Relaxed structures: Mg2YSi2

In Mg2YSi2, one Si atom in 12 was replaced by As, Sn or Sb. All runs used one cell of 30 atoms, in which the atoms and the lattice relaxed.

Mg2YSi2 (P2/m), relaxed in r2SCAN (VASP):
{"group": "P2/m", "cell": {"a": 4.179, "b": 4.165, "c": 5.772, "beta": 90.04}, "sites": [["Mg", "1f", 0, 0.5, 0.5], ["Mg", "1g", 0.5, 0, 0.5], ["Si", "2n", 0.5, 0.5, 0.1975], ["Y", "1a", 0, 0, 0]]}

Mg2YSi2 (P2/m), relaxed in PBEsol (VASP):
{"group": "P2/m", "cell": {"a": 4.146, "b": 4.131, "c": 5.76, "beta": 90.04}, "sites": [["Mg", "1f", 0, 0.5, 0.5], ["Mg", "1g", 0.5, 0, 0.5], ["Si", "2n", 0.4999, 0.5, 0.8024], ["Y", "1a", 0, 0, 0]]}

As substituting for Si in Mg2YSi2 (P2/m), 1 in 12, relaxed in r2SCAN (VASP):
30
Lattice="-4.1896 4.1738 5.77 -4.1896 -4.1738 5.77 8.3599 -4.1738 5.7563" pbc="T T T"
Si -2.09 -2.087 4.578
Si 2.095 -2.087 4.638
Si -2.099 2.087 4.63
Y 0.007 0.013 5.745
Y 4.177 -4.172 5.761
As -2.104 -2.087 6.919
Si 2.061 -2.087 6.919
Si -2.103 2.087 6.913
Mg 2.078 -4.174 8.644
Mg 6.264 -4.162 8.637
Mg 4.17 -2.087 8.641
Mg 2.078 0 8.644
Mg -4.181 2.087 8.65
Mg -2.096 -4.196 8.682
Mg -4.209 -2.087 8.682
Mg 0.009 -2.087 8.685
Mg -2.096 0.022 8.682
Si 2.08 -6.261 10.38
Si -2.093 -2.087 10.372
Si 2.084 -2.087 10.404
Y -0.012 -4.176 11.531
Y 4.156 -4.156 11.505
Y -4.182 -0.013 11.515
Y 4.156 -0.017 11.505
Si 2.091 -6.261 12.663
Si -2.112 -2.087 12.656
Si 2.074 -2.087 12.692
Mg 2.074 -4.186 14.407
Mg -4.197 -2.087 14.414
Mg -0.03 -2.087 14.406

As substituting for Si in Mg2YSi2 (P2/m), 1 in 12, relaxed in PBEsol (VASP):
30
Lattice="-4.1583 4.1392 5.761 -4.1583 -4.1392 5.761 8.294 -4.1392 5.7449" pbc="T T T"
Si -2.074 -2.07 4.567
Si 2.079 -2.07 4.629
Si -2.087 2.07 4.621
Y 0.004 0.011 5.737
Y 4.143 -4.137 5.751
As -2.09 -2.07 6.907
Si 2.044 -2.07 6.907
Si -2.087 2.07 6.902
Mg 2.061 -4.139 8.63
Mg 6.214 -4.128 8.619
Mg 4.136 -2.07 8.623
Mg 2.061 0 8.63
Mg -4.15 2.07 8.634
Mg -2.082 -4.16 8.668
Mg -4.178 -2.07 8.671
Mg 0.007 -2.07 8.672
Mg -2.082 0.021 8.668
Si 2.061 -6.209 10.361
Si -2.08 -2.07 10.356
Si 2.068 -2.07 10.383
Y -0.015 -4.141 11.512
Y 4.125 -4.124 11.486
Y -4.155 -0.011 11.498
Y 4.125 -0.015 11.486
Si 2.073 -6.209 12.642
Si -2.1 -2.07 12.638
Si 2.056 -2.07 12.669
Mg 2.055 -4.151 14.38
Mg -4.167 -2.07 14.391
Mg -0.032 -2.07 14.38

Sn substituting for Si in Mg2YSi2 (P2/m), 1 in 12, relaxed in r2SCAN (VASP):
30
Lattice="-4.2029 4.1882 5.8286 -4.2029 -4.1882 5.8286 8.4046 -4.1882 5.8277" pbc="T T T"
Si -2.106 -2.094 4.52
Si 2.095 -2.094 4.706
Si -2.129 2.094 4.694
Y 4.208 -4.182 5.838
Y 0.046 0.041 5.816
Sn -2.103 -2.094 6.988
Si 2.095 -2.094 6.989
Si -2.09 2.094 6.983
Mg 2.105 -4.191 8.74
Mg 6.292 -4.178 8.711
Mg 4.199 -2.094 8.721
Mg 2.105 0.003 8.74
Mg -4.199 2.094 8.709
Mg 0.01 -6.282 8.757
Mg -2.094 -4.233 8.82
Mg -4.249 -2.094 8.819
Mg 0.045 -2.094 8.82
Mg -2.094 0.045 8.82
Si 2.108 -6.282 10.511
Si -2.093 -2.094 10.53
Si 2.121 -2.094 10.5
Y 4.152 -4.15 11.612
Y -4.157 -0.041 11.644
Y 4.152 -0.038 11.612
Y 0.005 -4.194 11.666
Si 2.104 -6.282 12.8
Si -2.103 -2.094 12.82
Si 2.091 -2.094 12.788
Mg 2.089 -4.199 14.539
Mg -0.015 -2.094 14.543

Sn substituting for Si in Mg2YSi2 (P2/m), 1 in 12, relaxed in PBEsol (VASP):
30
Lattice="-4.1702 4.152 5.8172 -4.1702 -4.152 5.8172 8.3385 -4.152 5.8159" pbc="T T T"
Si -2.089 -2.076 4.513
Si 2.079 -2.076 4.698
Si -2.117 2.076 4.683
Y 4.174 -4.147 5.826
Y 0.048 0.043 5.8
Sn -2.088 -2.076 6.972
Si 2.074 -2.076 6.979
Si -2.07 2.076 6.97
Mg 0.009 -6.228 8.74
Mg 2.087 -4.155 8.723
Mg 6.243 -4.14 8.691
Mg 4.165 -2.076 8.7
Mg 2.087 0.003 8.723
Mg -4.164 2.076 8.69
Mg -2.077 -4.194 8.806
Mg -4.213 -2.076 8.808
Mg 0.042 -2.076 8.807
Mg -2.077 0.042 8.806
Si 2.09 -6.228 10.488
Si -2.075 -2.076 10.509
Si 2.106 -2.076 10.479
Y 0.004 -4.157 11.643
Y 4.116 -4.112 11.587
Y -4.123 -0.043 11.618
Y 4.116 -0.039 11.587
Si 2.092 -6.228 12.774
Si -2.088 -2.076 12.796
Si 2.073 -2.076 12.766
Mg 2.073 -4.164 14.509
Mg -0.017 -2.076 14.513

Sb substituting for Si in Mg2YSi2 (P2/m), 1 in 12, relaxed in r2SCAN (VASP):
30
Lattice="-4.2106 4.1949 5.8206 -4.2106 -4.1949 5.8206 8.4041 -4.1949 5.8086" pbc="T T T"
Si -2.104 -2.097 4.472
Si 2.1 -2.097 4.709
Si -2.135 2.097 4.688
Y 4.204 -4.188 5.822
Y 0.04 0.042 5.792
Sb -2.114 -2.097 6.966
Si 2.072 -2.097 6.993
Si -2.101 2.097 6.981
Mg 0.004 -6.292 8.735
Mg 2.095 -4.198 8.72
Mg 6.287 -4.172 8.685
Mg 4.19 -2.097 8.703
Mg 2.095 0.003 8.72
Mg -4.196 2.097 8.694
Mg -2.099 -4.255 8.823
Mg -4.27 -2.097 8.824
Mg 0.05 -2.097 8.827
Mg -2.099 0.06 8.823
Si 2.103 -6.292 10.478
Si -2.097 -2.097 10.483
Si 2.116 -2.097 10.492
Y -0.006 -4.202 11.643
Y 4.143 -4.15 11.58
Y -4.171 -0.042 11.613
Y 4.143 -0.045 11.58
Si 2.1 -6.292 12.77
Si -2.123 -2.097 12.777
Si 2.079 -2.097 12.785
Mg 2.077 -4.217 14.506
Mg -0.041 -2.097 14.506

Sb substituting for Si in Mg2YSi2 (P2/m), 1 in 12, relaxed in PBEsol (VASP):
30
Lattice="-4.1774 4.1591 5.8112 -4.1774 -4.1591 5.8112 8.3347 -4.1591 5.7969" pbc="T T T"
Si -2.086 -2.08 4.464
Si 2.083 -2.08 4.701
Si -2.125 2.08 4.677
Y 4.168 -4.153 5.811
Y 0.036 0.041 5.781
Sb -2.099 -2.08 6.952
Si 2.049 -2.08 6.983
Si -2.08 2.08 6.969
Mg 0.001 -6.239 8.721
Mg 2.076 -4.161 8.706
Mg 6.235 -4.135 8.666
Mg 4.154 -2.08 8.682
Mg 2.076 0.002 8.706
Mg -4.161 2.08 8.675
Mg -2.084 -4.215 8.811
Mg -4.234 -2.08 8.816
Mg 0.045 -2.08 8.817
Mg -2.084 0.056 8.811
Si 2.083 -6.239 10.456
Si -2.082 -2.08 10.466
Si 2.101 -2.08 10.472
Y -0.009 -4.166 11.622
Y 4.109 -4.116 11.558
Y -4.141 -0.041 11.592
Y 4.109 -0.043 11.558
Si 2.086 -6.239 12.747
Si -2.111 -2.08 12.758
Si 2.059 -2.08 12.764
Mg 2.058 -4.183 14.477
Mg -0.044 -2.08 14.478
